Relaxed crystal structures

NaCN (Imm2), relaxed in r2SCAN+rVV10:
{"group": "Imm2", "cell": {"a": 3.564, "b": 5.4, "c": 4.831}, "sites": [["Na", "2a", 0, 0, 0], ["C", "2b", 0, 0.5, 0.9039], ["N", "2b", 0, 0.5, 0.1455]]}

KCN (Imm2), relaxed in r2SCAN+rVV10:
{"group": "Imm2", "cell": {"a": 4.139, "b": 6.035, "c": 5.285}, "sites": [["K", "2a", 0, 0, 0], ["C", "2b", 0, 0.5, 0.9136], ["N", "2b", 0, 0.5, 0.1348]]}

LiCaC2N (P63mc), relaxed in r2SCAN+rVV10:
{"group": "P6_3mc", "cell": {"a": 3.685, "c": 10.724}, "sites": [["Ca", "2a", 0, 0, 0], ["Li", "2b", "1/3", "2/3", 0.7114], ["C", "2b", "1/3", "2/3", 0.1476], ["C", "2b", "1/3", "2/3", 0.2688], ["N", "2b", "1/3", "2/3", 0.3869]]}

LiMgC2N (P63mc), relaxed in r2SCAN+rVV10:
{"group": "P6_3mc", "cell": {"a": 3.452, "c": 10.012}, "sites": [["Mg", "2a", 0, 0, 0], ["Li", "2b", "1/3", "2/3", 0.6999], ["C", "2b", "1/3", "2/3", 0.1391], ["C", "2b", "1/3", "2/3", 0.2685], ["N", "2b", "1/3", "2/3", 0.395]]}

LiCaC2N (Cm), relaxed in r2SCAN+rVV10:
{"group": "Cm", "cell": {"a": 6.413, "b": 3.677, "c": 5.402, "beta": 104.24}, "sites": [["Ca", "2a", 0, 0, 0], ["Li", "2a", 0.7693, 0, 0.4256], ["C", "2a", 0.388, 0, 0.2993], ["C", "2a", 0.4937, 0, 0.5378], ["N", "2a", 0.6209, 0, 0.7585]]}

LiCaC2N (R3m), relaxed in r2SCAN+rVV10:
{"group": "R3m", "cell": {"a": 3.663, "c": 16.248}, "sites": [["Ca", "3a", 0, 0, 0], ["Li", "3a", 0, 0, 0.8019], ["C", "3a", 0, 0, 0.4307], ["C", "3a", 0, 0, 0.5109], ["N", "3a", 0, 0, 0.5887]]}

LiCaC2N (Pnma), relaxed in r2SCAN+rVV10:
{"group": "Pnma", "cell": {"a": 10.649, "b": 3.693, "c": 6.383}, "sites": [["Ca", "4c", -0.013, 0.25, 0.2455], ["Li", "4c", 0.2937, 0.25, 0.8994], ["C", "4c", 0.1488, 0.25, 0.5617], ["C", "4c", 0.2703, 0.25, 0.5754], ["N", "4c", 0.3883, 0.25, 0.6038]]}
